Relaxed point defects in Al2Si4O11 (P-1)

Each is one defect in a periodic cell, named by the atoms that it adds and removes. Nearby atoms may have rearranged, and its site needn't be the most stable one. Unless it was free, the lattice is the bulk crystal's, which may come from another functional.

Sb in place of one Si atom (Al8O44SbSi15, charge -1), loosely relaxed in r2SCAN+rVV10:
68
Lattice="10.3635 0.0062 0.0356 0.7719 4.7227 -9.2026 4.9682 9.111 0.0034" pbc="T T T"
Al 12.251 8.395 -9.154
Al 4.771 10.117 -9.161
Al 7.185 5.491 -9.07
Al 7.053 8.389 -9.125
O 5.647 4.771 -9.012
O 3.362 9.194 -9.032
O 2.934 4.524 -8.191
O 11.96 6.964 -8.064
O 6.185 9.74 -8.051
O 9.379 11.487 -8.101
O 8.547 4.932 -7.995
O 11.219 9.591 -8.046
O 14.567 11.595 -8.009
O 6.824 7.046 -7.906
Sb 4.063 5.805 -6.888
Si 6.512 10.065 -6.465
Si 9.129 11.679 -6.494
Si 8.93 5.199 -6.418
Si 11.644 6.844 -6.443
Si 11.439 9.822 -6.441
Si 14.214 11.377 -6.423
O 10.24 6.093 -6.276
Si 6.706 7.142 -6.241
O 12.814 10.632 -6.186
O 7.596 11.224 -6.187
O 4.507 4.053 -6.005
O 7.133 8.678 -5.894
O 9.153 3.737 -5.75
O 11.539 8.34 -5.812
O 5.076 10.511 -5.836
O 10.176 10.611 -5.818
O 2.443 6.02 -5.75
O 7.74 6.008 -5.716
O 5.292 6.855 -5.583
O 8.372 7.809 -3.509
O 6.858 10.052 -3.51
O 11.201 3.354 -3.39
O 9.436 5.357 -3.38
O 6.078 3.311 -3.272
O 4.403 5.405 -3.323
O 13.533 7.817 -3.302
O 11.998 9.949 -3.28
O 10.938 7.5 -3.067
O 3.459 2.981 -2.973
O 5.784 7.639 -3.02
Si 7.077 8.567 -2.897
Si 1.974 2.385 -2.779
O 8.651 2.871 -2.798
Si 4.382 6.915 -2.76
Si 9.483 6.872 -2.805
Si 9.856 3.943 -2.703
Si 4.711 3.96 -2.692
Si 12.182 8.448 -2.693
Si 7.153 2.303 -2.6
O 7.361 8.828 -1.334
O 1.607 2.244 -1.19
O 10.246 4.302 -1.155
O 9.154 6.8 -1.208
O 4.963 4.186 -1.083
O 4.049 6.768 -1.15
O 12.285 8.581 -1.059
O 6.713 2.129 -1.033
O 14.979 9.33 -0.447
Al 1.214 0.754 -0.146
O 7.77 4.424 -0.124
Al 9.15 5.386 -0.011
Al 8.454 8.171 -0.046
Al 13.758 8.233 -0.035

Sb in place of one Si atom (Al8O44SbSi15, atomic moments summing to 0.8 μB), loosely relaxed in r2SCAN+rVV10:
68
Lattice="10.3635 0.0062 0.0356 0.7719 4.7227 -9.2026 4.9682 9.111 0.0034" pbc="T T T"
Al 7.059 8.43 -9.172
Al 12.265 8.398 -9.158
Al 4.761 10.124 -9.159
Al 7.193 5.528 -9.067
O 3.387 9.16 -8.988
O 5.61 4.851 -8.826
O 3.002 4.601 -8.171
O 12.007 6.951 -8.065
O 6.177 9.743 -8.055
O 9.374 11.491 -8.09
O 8.544 4.953 -7.992
O 11.218 9.57 -8.043
O 14.538 11.598 -8.007
O 6.856 7.085 -7.946
Sb 4.082 5.611 -6.812
Si 11.669 6.827 -6.456
Si 6.464 10.056 -6.463
Si 9.116 11.576 -6.476
Si 8.936 5.208 -6.414
Si 11.45 9.788 -6.438
Si 14.183 11.389 -6.419
O 10.265 6.08 -6.275
Si 6.723 7.152 -6.306
O 12.774 10.663 -6.176
O 7.569 11.198 -6.19
O 4.511 3.943 -5.926
O 7.06 8.669 -5.861
O 2.481 5.988 -5.771
O 5.24 6.829 -5.755
O 11.604 8.31 -5.815
O 5.038 10.511 -5.836
O 10.139 10.505 -5.816
O 9.139 3.75 -5.744
O 7.73 6.029 -5.731
O 8.378 7.813 -3.479
O 6.871 10.046 -3.482
O 11.201 3.356 -3.399
O 4.389 5.431 -3.35
O 9.429 5.367 -3.363
O 6.077 3.339 -3.296
O 13.539 7.848 -3.288
O 11.987 9.965 -3.293
O 10.954 7.507 -3.098
O 5.778 7.633 -3.073
O 3.46 2.995 -2.985
Si 7.071 8.556 -2.884
Si 1.979 2.395 -2.789
O 8.652 2.876 -2.797
Si 9.508 6.882 -2.803
Si 9.858 3.944 -2.706
Si 4.708 3.983 -2.714
Si 4.372 6.93 -2.749
Si 12.176 8.471 -2.7
Si 7.146 2.323 -2.624
O 7.332 8.78 -1.296
O 1.618 2.246 -1.195
O 10.263 4.304 -1.158
O 9.241 6.847 -1.182
O 6.69 2.149 -1.058
O 4.957 4.22 -1.107
O 4.037 6.78 -1.146
O 12.244 8.605 -1.053
O 14.993 9.307 -0.397
Al 1.217 0.779 -0.161
O 7.768 4.473 -0.171
Al 8.499 8.161 -0.054
Al 9.175 5.387 -0.022
Al 13.733 8.238 -0.026

Zn in place of one Al atom (Al7O44Si16Zn, charge +1, atomic moments summing to 1.7 μB), loosely relaxed in r2SCAN+rVV10:
68
Lattice="10.3635 0.0062 0.0356 0.7719 4.7227 -9.2026 4.9682 9.111 0.0034" pbc="T T T"
Al 7.411 5.616 -9.178
Al 6.986 8.419 -9.185
O 8.439 9.279 -9.179
Al 14.476 12.873 -9.165
Al 9.462 12.954 -9.177
O 10.954 13.797 -9.177
O 15.982 13.767 -9.148
O 3.689 5.041 -8.006
O 8.738 5.067 -8.039
O 6.8 7.004 -8.04
O 11.894 7.112 -8
O 6.013 9.614 -8.041
O 11.204 9.653 -8.02
O 14.438 11.518 -8.007
O 9.302 11.562 -8.03
Si 3.824 5.307 -6.41
Si 8.97 5.286 -6.402
Si 6.492 6.911 -6.421
Si 11.657 6.923 -6.409
Si 6.276 9.863 -6.431
Si 11.415 9.854 -6.398
Si 14.124 11.42 -6.39
Si 8.959 11.475 -6.426
O 10.206 6.269 -6.154
O 7.467 10.914 -6.196
O 5.025 6.343 -6.108
O 12.653 10.849 -6.126
O 2.44 5.941 -5.851
O 4.112 3.84 -5.77
O 9.265 3.813 -5.808
O 7.61 5.917 -5.811
O 6.632 8.407 -5.82
O 4.9 10.451 -5.812
O 10.057 10.479 -5.783
O 11.714 8.402 -5.744
O 6.06 3.399 -3.357
O 11.206 3.373 -3.401
O 9.506 5.425 -3.366
O 4.343 5.461 -3.354
O 8.499 7.874 -3.418
O 13.667 7.929 -3.333
O 6.857 10.012 -3.344
O 11.98 10.012 -3.344
O 3.468 2.977 -3.065
O 8.645 2.929 -2.968
O 11.084 7.508 -3.004
O 5.897 7.564 -3.023
Si 1.984 2.419 -2.776
Si 4.675 3.99 -2.766
Si 4.442 6.957 -2.757
Si 7.167 8.528 -2.768
Si 12.285 8.538 -2.757
Si 7.152 2.391 -2.726
Si 9.854 3.973 -2.741
Si 9.611 6.915 -2.741
O 1.675 2.418 -1.186
O 7.424 8.646 -1.169
O 6.803 2.273 -1.122
O 4.897 4.216 -1.141
O 10.086 4.233 -1.132
O 9.319 6.815 -1.127
O 4.135 6.852 -1.125
O 12.512 8.768 -1.133
Zn 1.499 0.892 -0.002
Al 11.375 3.707 0.022
O 12.83 4.613 0.023
Al 3.967 5.41 -0.002
Al 9.121 5.423 0.023

Zn in place of one Al atom (Al7O44Si16Zn, atomic moments summing to 0.8 μB), loosely relaxed in r2SCAN+rVV10:
68
Lattice="10.3635 0.0062 0.0356 0.7719 4.7227 -9.2026 4.9682 9.111 0.0034" pbc="T T T"
Zn 2.217 5.569 -9.189
Al 7.019 8.436 -9.155
Al 9.885 10.161 -9.161
Al 14.552 12.879 -9.108
O 8.455 9.286 -9.001
O 0.753 4.482 -8.659
O 3.734 5.095 -8.023
O 8.702 5.055 -8.026
O 6.802 6.999 -8.038
O 11.904 7.156 -8.01
O 5.946 9.587 -8.032
O 11.228 9.69 -8.027
O 14.371 11.483 -8.013
O 9.363 11.639 -8.034
Si 8.958 11.509 -6.456
Si 3.823 5.332 -6.43
Si 8.974 5.295 -6.407
Si 6.501 6.919 -6.424
Si 11.652 6.947 -6.432
Si 6.266 9.872 -6.448
Si 11.406 9.872 -6.409
Si 14.114 11.425 -6.392
O 7.467 10.923 -6.259
O 10.206 6.285 -6.167
O 5.041 6.344 -6.087
O 12.648 10.854 -6.087
O 2.447 5.982 -5.869
O 9.262 3.82 -5.815
O 4.071 3.864 -5.768
O 7.622 5.933 -5.795
O 6.635 8.421 -5.825
O 4.905 10.475 -5.802
O 10.048 10.508 -5.797
O 11.689 8.419 -5.744
O 6.024 3.356 -3.37
O 11.205 3.372 -3.422
O 9.571 5.465 -3.395
O 8.55 7.91 -3.409
O 6.875 10 -3.379
O 4.346 5.451 -3.326
O 13.71 7.914 -3.339
O 12.032 10.015 -3.333
O 5.939 7.534 -3.053
O 3.442 2.974 -2.982
O 8.625 3 -3.017
O 11.139 7.529 -2.919
Si 1.95 2.396 -2.767
Si 9.866 4.003 -2.758
Si 7.19 8.526 -2.773
Si 7.162 2.403 -2.728
Si 4.668 3.976 -2.734
Si 4.48 6.948 -2.737
Si 9.651 6.939 -2.719
Si 12.356 8.553 -2.722
O 1.523 2.329 -1.216
O 7.401 8.644 -1.169
O 6.862 2.31 -1.119
O 4.967 4.231 -1.138
O 10.057 4.248 -1.148
O 9.278 6.792 -1.141
O 4.196 6.875 -1.1
O 12.688 8.834 -1.133
O 12.813 4.619 -0.194
O 10.209 9.116 -0.224
Al 6.641 0.898 -0.008
Al 11.39 3.723 -0.026
Al 3.923 5.382 -0.026
Al 8.744 8.302 -0.004

Zn in place of one Al atom (Al17O99Si36Zn, charge -1), relaxed in r2SCAN+rVV10:
153
Lattice="1.9258 -9.2751 9.2187 3.6831 -8.9375 -9.172 13.0612 -4.5462 0.0517" pbc="T T T"
O 3.726 -9.297 -8.467
O 7.312 -11.154 -8
O 12.415 -11.195 -7.973
O 14.254 -13.152 -7.936
Si 9.37 -12.906 -6.376
Si 6.91 -11.27 -6.42
Si 12.089 -11.316 -6.375
Si 6.708 -8.333 -6.407
Si 14.566 -12.913 -6.348
O 5.448 -11.906 -6.19
O 10.616 -11.915 -6.127
O 15.78 -11.908 -6.054
O 8.025 -12.255 -5.758
O 5.342 -7.682 -5.819
O 14.826 -14.39 -5.731
O 13.207 -12.275 -5.716
O 6.967 -9.803 -5.733
O 12.168 -9.823 -5.741
O 6.445 -14.855 -3.391
O 4.79 -12.753 -3.356
O 12.675 -17.327 -3.284
O 11.612 -14.891 -3.307
O 9.977 -12.786 -3.304
O 15.145 -12.754 -3.299
O 3.742 -10.301 -3.35
O 8.93 -10.337 -3.31
O 14.114 -10.299 -3.316
O 7.316 -8.219 -3.308
O 12.434 -8.217 -3.305
O 6.254 -5.78 -3.333
O 9.025 -15.246 -2.921
O 14.216 -15.219 -2.92
O 6.332 -10.666 -2.914
O 11.529 -10.693 -2.914
O 3.653 -6.127 -2.943
O 8.855 -6.113 -2.872
Si 7.539 -15.846 -2.69
Si 12.752 -15.835 -2.657
Si 10.261 -14.255 -2.673
Si 5.112 -14.217 -2.726
Si 15.45 -14.216 -2.673
Si 4.859 -11.275 -2.696
Si 10.057 -11.301 -2.663
Si 15.238 -11.266 -2.662
Si 7.586 -9.686 -2.682
Si 12.759 -9.677 -2.682
Si 7.382 -6.731 -2.67
Si 12.555 -6.726 -2.67
Si 4.902 -5.132 -2.713
O 13.329 -18.501 -1.077
O 7.106 -15.924 -1.146
O 12.443 -15.934 -1.054
O 10.552 -14 -1.08
O 15.695 -13.967 -1.07
O 5.326 -13.946 -1.124
O 4.477 -11.398 -1.111
O 9.703 -11.424 -1.075
O 14.87 -11.391 -1.073
O 7.841 -9.45 -1.079
O 13.032 -9.419 -1.09
O 7.013 -6.866 -1.085
O 12.215 -6.831 -1.07
O 5.15 -4.898 -1.112
O 10.42 -4.834 -1.075
O 10.836 -18.224 -0.191
O 8.06 -13.634 -0.082
Al 6.64 -14.531 0.01
Al 3.938 -9.94 0.036
O 10.589 -9.169 0.026
O 5.384 -9.089 0.036
Al 6.452 -5.4 0.042
O 7.896 -4.548 -0.035
Al 4.15 -3.68 0.036
Al 9.331 -3.683 0.05
Al 14.56 -19.058 0.124
Al 9.361 -19.008 0.052
Zn 6.922 -17.456 0.086
Al 12.241 -17.359 0.054
Al 11.828 -14.526 0.095
Al 4.364 -12.79 0.062
Al 9.514 -12.828 0.055
Al 14.693 -12.782 0.085
Al 9.132 -9.987 0.076
Al 14.323 -9.926 0.078
Al 6.839 -8.256 0.062
Al 11.99 -8.249 0.058
O 2.717 -4.552 0.066
O 13.257 -13.646 0.155
Al 11.63 -5.437 0.174
O 16.009 -18.229 0.26
O 8.572 -17.828 1.227
O 11.629 -15.944 1.231
O 6.353 -15.777 1.23
O 10.788 -13.358 1.235
O 5.688 -13.237 1.198
O 8.942 -11.385 1.223
O 3.774 -11.321 1.186
O 14.148 -11.325 1.22
O 2.934 -8.756 1.185
O 8.134 -8.784 1.23
O 13.297 -8.75 1.212
O 11.262 -6.891 1.195
O 6.292 -6.795 1.205
O 5.457 -4.221 1.193
O 13.493 -17.9 1.253
Si 13.786 -17.637 2.843
Si 6.1 -16.011 2.792
Si 11.317 -16.03 2.842
Si 5.894 -13.078 2.811
Si 11.092 -13.079 2.821
Si 3.423 -11.464 2.773
Si 8.606 -11.498 2.822
Si 13.786 -11.445 2.807
Si 3.188 -8.515 2.785
Si 8.37 -8.545 2.837
Si 13.574 -8.492 2.805
Si 5.906 -6.921 2.789
Si 11.053 -6.94 2.809
O 12.311 -12.048 3.033
O 4.43 -7.517 3.012
O 15.017 -16.626 3.06
O 7.147 -12.098 3.103
O 9.596 -7.549 3.132
O 9.862 -16.606 3.185
O 4.544 -12.419 3.429
O 3.481 -9.976 3.416
O 13.866 -9.958 3.442
O 7.009 -7.909 3.446
O 12.22 -7.868 3.438
O 5.982 -5.434 3.431
O 12.45 -16.991 3.486
O 6.15 -14.528 3.482
O 11.446 -14.529 3.45
O 9.747 -12.45 3.469
O 14.901 -12.418 3.465
O 8.685 -10.008 3.455
O 5.494 -10.517 5.798
O 3.826 -8.405 5.837
O 13.354 -15.034 5.9
O 6.548 -12.952 5.862
O 11.703 -12.934 5.913
O 10.659 -10.488 5.869
O 2.881 -10.867 6.181
O 8.091 -10.862 6.286
O 13.248 -10.831 6.263
Si 6.608 -11.46 6.507
Si 11.786 -11.439 6.534
Si 4.143 -9.881 6.452
Si 9.315 -9.848 6.518
Si 12.026 -14.387 6.558
O 4.385 -9.744 8.034
O 6.256 -11.609 8.085
O 11.455 -11.548 8.133

Cr in place of one Si atom (Al8CrO44Si15, charge +2), loosely relaxed in r2SCAN+rVV10:
68
Lattice="10.3635 0.0062 0.0356 0.7719 4.7227 -9.2026 4.9682 9.111 0.0034" pbc="T T T"
O 3.289 9.236 -9.181
Al 14.627 12.963 -9.157
O 5.891 4.804 -9.1
O 8.454 9.289 -9.114
O 5.741 13.78 -9.109
O 9.283 11.61 -8.058
O 8.653 5.033 -8.013
O 12.044 7 -8.025
O 6.861 7.054 -8.022
O 5.989 9.602 -8.028
O 11.195 9.6 -8.043
O 14.473 11.566 -8.01
O 3.529 5.107 -7.921
Si 11.576 6.952 -6.471
Si 8.926 11.358 -6.499
Si 8.934 5.27 -6.42
Si 6.594 6.979 -6.431
Si 6.212 9.875 -6.432
Si 11.444 9.864 -6.442
Si 14.121 11.458 -6.417
Cr 3.783 5.318 -6.318
O 10.142 6.326 -6.206
O 5.036 6.404 -6.167
O 7.429 10.92 -6.2
O 12.626 10.908 -6.176
O 4.108 3.777 -5.78
O 9.273 3.833 -5.777
O 7.597 5.925 -5.762
O 6.604 8.439 -5.77
O 11.765 8.401 -5.81
O 10.043 10.427 -5.834
O 4.854 10.459 -5.794
O 2.332 5.929 -5.748
O 11.212 3.333 -3.395
O 6.021 3.364 -3.394
O 9.557 5.425 -3.392
O 4.37 5.469 -3.425
O 13.701 7.931 -3.362
O 6.889 9.992 -3.362
O 12.004 10.006 -3.364
O 8.518 7.891 -3.34
O 3.438 3.016 -2.995
O 8.614 2.964 -2.972
O 11.125 7.52 -3.007
O 5.928 7.541 -2.932
Si 1.978 2.383 -2.766
Si 4.683 4.01 -2.753
Si 9.857 3.958 -2.767
Si 9.664 6.908 -2.766
Si 7.133 2.384 -2.737
Si 4.445 6.948 -2.732
Si 7.171 8.535 -2.725
Si 12.337 8.55 -2.74
O 1.605 2.252 -1.169
O 10.121 4.205 -1.157
O 4.948 4.278 -1.16
O 4.056 6.814 -1.152
O 6.772 2.279 -1.135
O 9.35 6.783 -1.147
O 7.434 8.795 -1.094
O 12.555 8.789 -1.122
Al 1.388 0.859 -0.067
Al 8.785 8.163 -0.089
Al 6.621 0.878 0.011
Al 6.223 3.725 0.005
Al 11.425 3.697 0.004
Al 3.931 5.422 0.006
Al 9.152 5.359 -0.031

Cr in place of one Si atom (Al8CrO44Si15, atomic moments summing to 1.8 μB), loosely relaxed in r2SCAN+rVV10:
68
Lattice="10.3635 0.0062 0.0356 0.7719 4.7227 -9.2026 4.9682 9.111 0.0034" pbc="T T T"
Al 2.177 5.537 -9.181
Al 12.218 8.396 -9.154
Al 9.94 10.133 -9.178
Al 9.468 12.978 -9.175
O 6.852 7.082 -8.058
O 6.014 9.659 -8.063
O 3.43 4.941 -8.007
O 8.585 5.02 -8.041
O 12.032 7.003 -7.987
O 11.214 9.573 -8.011
O 9.432 11.581 -8.016
O 14.483 11.598 -8.036
Si 8.859 5.305 -6.454
Si 6.498 7.013 -6.465
Si 6.294 9.93 -6.473
Si 11.559 6.892 -6.427
Si 11.461 9.821 -6.412
Si 9.031 11.438 -6.442
Si 14.145 11.478 -6.44
Cr 3.748 5.335 -6.284
O 10.042 6.382 -6.266
O 4.964 6.586 -6.187
O 12.694 10.83 -6.177
O 7.512 10.956 -6.248
O 9.214 3.861 -5.808
O 7.51 5.933 -5.81
O 11.743 8.362 -5.772
O 6.682 8.492 -5.835
O 10.092 10.412 -5.784
O 4.94 10.544 -5.828
O 4.241 3.759 -5.7
O 2.171 5.835 -5.696
O 6.055 3.389 -3.392
O 9.579 5.434 -3.351
O 4.34 5.456 -3.423
O 8.47 7.854 -3.36
O 13.652 7.915 -3.385
O 6.892 9.993 -3.355
O 12.028 10.032 -3.382
O 11.242 3.333 -3.334
O 8.65 2.977 -2.969
O 5.878 7.554 -3.021
O 11.07 7.568 -3.01
O 3.469 2.975 -2.949
Si 4.692 4.005 -2.767
Si 4.412 6.947 -2.768
Si 12.306 8.562 -2.759
Si 2 2.362 -2.708
Si 7.165 2.405 -2.74
Si 9.89 3.975 -2.717
Si 9.627 6.927 -2.719
Si 7.135 8.517 -2.733
O 6.805 2.295 -1.15
O 4.973 4.294 -1.178
O 4.056 6.826 -1.177
O 12.539 8.796 -1.154
O 1.639 2.222 -1.12
O 10.152 4.216 -1.118
O 9.319 6.813 -1.12
O 7.357 8.715 -1.122
O 5.08 0.132 -0.087
O 10.27 0.071 -0.004
Al 6.571 0.893 -0.02
Al 6.258 3.752 -0.01
O 2.518 4.534 -0.006
O 7.701 4.601 0.016
Al 3.933 5.429 -0.018
Al 13.831 8.273 0.009

Cr in place of one Si atom (Al8CrO44Si15, charge -2, atomic moments summing to 3.4 μB), loosely relaxed in r2SCAN+rVV10:
68
Lattice="10.3635 0.0062 0.0356 0.7719 4.7227 -9.2026 4.9682 9.111 0.0034" pbc="T T T"
O 8.469 9.463 -9.171
O 16.023 13.749 -9.15
Al 2.19 5.399 -8.995
Al 12.224 8.251 -9.049
Al 10.002 10.142 -9.027
Al 9.515 13.054 -8.976
O 6.013 9.804 -8.252
O 6.812 7.198 -8.221
O 14.291 11.568 -8.152
O 8.526 5.07 -8.142
O 3.483 4.925 -7.896
O 11.953 6.886 -7.894
O 11.254 9.47 -7.918
O 9.7 11.684 -7.766
Si 6.39 10.073 -6.665
Si 6.431 7.174 -6.606
Si 8.729 5.349 -6.542
Si 14.101 11.471 -6.535
O 7.597 11.091 -6.365
O 9.844 6.476 -6.314
Si 11.46 6.712 -6.318
O 4.931 6.957 -6.252
Si 11.486 9.679 -6.308
Si 9.161 11.496 -6.196
O 6.872 8.655 -6.059
O 12.751 10.679 -6.121
Cr 3.699 5.503 -6.004
O 7.363 5.984 -5.966
O 5.031 10.676 -5.991
O 9.049 3.872 -5.927
O 11.739 8.214 -5.682
O 10.114 10.264 -5.687
O 12.127 5.511 -5.555
O 4.33 3.554 -5.099
O 4.225 5.516 -3.635
O 6.221 3.489 -3.51
O 13.663 7.998 -3.466
O 12.001 10.073 -3.452
O 11.347 3.253 -3.18
Si 4.663 3.949 -3.234
O 9.7 5.378 -3.206
O 8.471 7.703 -3.219
O 6.95 9.875 -3.219
O 8.765 2.913 -3.017
O 5.865 7.487 -2.966
O 11.086 7.585 -2.967
Si 4.358 6.944 -2.856
Si 7.232 2.451 -2.829
O 3.548 2.832 -2.806
Si 12.31 8.611 -2.817
Si 2.08 2.243 -2.559
Si 9.981 3.901 -2.61
Si 9.697 6.874 -2.572
Si 7.149 8.393 -2.588
O 5.004 4.398 -1.461
O 3.881 6.815 -1.298
O 6.868 2.392 -1.246
O 12.569 8.91 -1.237
O 1.662 2.066 -0.992
O 10.137 4.079 -0.996
O 9.477 6.779 -0.964
O 7.36 8.533 -0.987
O 5.077 0.191 -0.264
Al 6.249 3.884 -0.205
Al 3.888 5.364 -0.225
Al 6.537 1.009 -0.108
O 2.51 4.417 -0.062
Al 13.759 8.268 -0.039

Cr in place of one Si atom (Al8CrO44Si15, charge -4, atomic moments summing to 3.2 μB), loosely relaxed in r2SCAN+rVV10:
68
Lattice="10.3635 0.0062 0.0356 0.7719 4.7227 -9.2026 4.9682 9.111 0.0034" pbc="T T T"
Al 12.198 8.38 -9.118
Al 9.882 10.151 -9.13
O 11.063 4.711 -9.017
Al 2.167 5.541 -9.038
Al 9.434 13.064 -9.033
O 6.051 9.729 -8.163
O 8.521 5.02 -8.098
O 3.585 5.21 -8.129
O 6.684 7.043 -8.143
O 9.374 11.541 -8.098
O 14.406 11.56 -8.111
O 11.247 9.614 -8.028
O 11.957 7.045 -7.937
Si 6.444 10.008 -6.577
Si 8.794 5.336 -6.51
Si 6.347 7.05 -6.491
Si 14.179 11.456 -6.503
Si 11.431 9.862 -6.413
O 9.953 6.422 -6.331
Si 11.546 6.858 -6.344
O 7.634 10.992 -6.29
Si 9.104 11.847 -6.308
Cr 3.87 4.985 -6.152
O 12.805 10.702 -6.167
O 4.886 6.813 -6.018
O 6.834 8.546 -6.002
O 9.158 3.861 -5.897
O 7.444 5.959 -5.895
O 5.055 10.614 -5.923
O 10.183 10.628 -5.81
O 11.589 8.395 -5.749
O 12.412 5.828 -5.572
O 3.969 3.481 -4.635
O 6.17 3.438 -3.399
O 9.694 5.384 -3.406
O 4.253 5.477 -3.367
O 8.491 7.78 -3.379
O 13.692 7.979 -3.405
O 12.051 10.046 -3.403
O 11.353 3.296 -3.284
O 6.929 9.934 -3.316
Si 4.579 3.871 -3.102
O 5.898 7.523 -3.058
O 8.735 2.937 -2.976
O 11.099 7.569 -3.01
Si 7.21 2.422 -2.754
Si 4.417 6.945 -2.813
Si 12.328 8.577 -2.782
Si 9.981 3.944 -2.706
Si 9.67 6.873 -2.727
Si 7.169 8.448 -2.704
Si 2.04 2.272 -2.59
O 3.546 2.757 -2.4
O 5.041 4.339 -1.316
O 6.834 2.26 -1.18
O 9.333 6.69 -1.183
O 4.06 6.876 -1.207
O 12.598 8.821 -1.194
O 1.435 2.124 -1.082
O 10.168 4.199 -1.115
O 7.331 8.599 -1.108
O 10.087 9.102 -0.378
Al 3.974 5.361 -0.182
Al 6.493 0.891 -0.054
Al 6.215 3.743 -0.096
O 2.524 4.491 -0.108
O 7.753 4.425 0.021
Al 13.823 8.259 0.003

Cr in place of one Si atom (Al8CrO44Si15, charge -3, atomic moments summing to 2.6 μB), loosely relaxed in r2SCAN+rVV10:
68
Lattice="10.3635 0.0062 0.0356 0.7719 4.7227 -9.2026 4.9682 9.111 0.0034" pbc="T T T"
Al 12.174 8.282 -9.056
Al 9.92 10.141 -9.083
Al 9.526 13.016 -9
O 5.732 13.677 -9.016
Al 2.218 5.428 -8.935
O 5.986 9.79 -8.252
O 8.598 5.148 -8.158
O 6.736 7.163 -8.232
O 14.282 11.584 -8.185
O 9.555 11.556 -7.97
O 3.547 4.943 -7.917
O 11.19 9.484 -7.95
O 12.027 6.945 -7.848
Si 6.386 10.081 -6.671
Si 8.81 5.396 -6.55
Si 6.358 7.109 -6.613
Si 14.105 11.502 -6.567
Si 11.422 9.807 -6.353
O 7.62 11.038 -6.42
O 10.005 6.41 -6.25
O 4.886 6.707 -6.26
Si 11.6 6.818 -6.253
Si 9.139 11.769 -6.255
O 12.755 10.722 -6.19
O 6.693 8.612 -6.053
O 9.074 3.899 -5.958
O 7.456 6.058 -5.978
O 5.024 10.712 -6.009
Cr 3.953 5.029 -5.941
O 11.661 8.36 -5.672
O 10.159 10.542 -5.71
O 2.104 5.798 -5.486
O 3.797 3.419 -4.678
O 4.288 5.484 -3.586
O 6.075 3.407 -3.511
O 13.741 8.009 -3.472
O 12.072 10.076 -3.472
O 9.775 5.397 -3.304
O 8.527 7.751 -3.285
O 11.322 3.224 -3.196
O 6.913 9.872 -3.249
Si 4.521 3.864 -3.128
O 8.683 3.017 -3.044
O 5.929 7.456 -2.974
O 11.15 7.603 -2.97
Si 4.413 6.925 -2.865
Si 7.176 2.462 -2.845
Si 12.383 8.622 -2.834
Si 9.967 3.925 -2.65
Si 9.744 6.886 -2.645
Si 7.193 8.401 -2.622
Si 2.021 2.208 -2.518
O 3.528 2.727 -2.426
O 4.962 4.4 -1.426
O 6.807 2.356 -1.265
O 3.936 6.839 -1.298
O 12.656 8.938 -1.253
O 9.461 6.732 -1.073
O 1.481 2.038 -0.988
O 10.114 4.101 -1.04
O 7.403 8.579 -1.028
O 10.128 9.18 -0.261
Al 6.183 3.85 -0.206
Al 3.865 5.379 -0.221
Al 6.551 0.99 -0.112
O 2.466 4.443 -0.1
O 7.67 4.631 -0.081
Al 13.815 8.287 -0.039

Cr in place of one Si atom (Al8CrO44Si15, charge -1, atomic moments summing to 2.7 μB), loosely relaxed in r2SCAN+rVV10:
68
Lattice="10.3635 0.0062 0.0356 0.7719 4.7227 -9.2026 4.9682 9.111 0.0034" pbc="T T T"
Al 12.206 8.31 -9.117
Al 9.958 10.112 -9.133
Al 9.524 12.987 -9.082
O 5.722 13.779 -9.144
Al 2.246 5.454 -9.049
O 8.599 5.102 -8.092
O 6.816 7.143 -8.131
O 5.939 9.703 -8.133
O 14.351 11.602 -8.099
O 11.221 9.489 -7.989
O 9.558 11.565 -7.95
O 3.529 4.903 -7.933
O 12.032 6.943 -7.933
Si 6.274 9.997 -6.552
Si 8.801 5.364 -6.486
Si 6.411 7.12 -6.529
Si 14.064 11.495 -6.488
Si 11.577 6.818 -6.353
Si 11.431 9.744 -6.385
O 7.484 11.025 -6.373
Si 9.051 11.405 -6.394
O 4.872 6.882 -6.258
O 10.008 6.396 -6.237
O 12.641 10.801 -6.176
Cr 3.846 5.315 -6.097
O 9.09 3.885 -5.869
O 7.423 5.992 -5.9
O 6.763 8.593 -5.922
O 4.915 10.61 -5.9
O 10.02 10.245 -5.785
O 11.761 8.314 -5.728
O 2.123 5.775 -5.612
O 4.284 3.603 -5.528
O 4.321 5.491 -3.525
O 6.065 3.436 -3.441
O 13.684 7.988 -3.431
O 11.991 10.063 -3.419
O 11.254 3.251 -3.266
O 9.669 5.404 -3.3
O 8.501 7.78 -3.304
O 6.968 9.943 -3.298
O 8.65 2.979 -3.025
O 5.898 7.536 -2.989
O 11.117 7.572 -2.968
O 3.472 2.973 -2.89
Si 7.154 2.439 -2.787
Si 4.678 4.032 -2.848
Si 4.404 6.973 -2.815
Si 12.329 8.607 -2.787
Si 9.909 3.928 -2.68
Si 9.692 6.896 -2.659
Si 7.181 8.464 -2.665
Si 2.03 2.306 -2.633
O 4.972 4.376 -1.263
O 6.803 2.364 -1.197
O 3.981 6.841 -1.24
O 12.609 8.905 -1.202
O 1.656 2.13 -1.054
O 10.103 4.106 -1.069
O 9.408 6.774 -1.065
O 7.4 8.636 -1.061
O 5.138 0.116 -0.179
Al 6.574 0.969 -0.056
Al 6.225 3.824 -0.064
O 2.461 4.517 -0.133
Al 3.856 5.444 -0.089
O 7.661 4.688 0.01
Al 13.825 8.307 -0.004
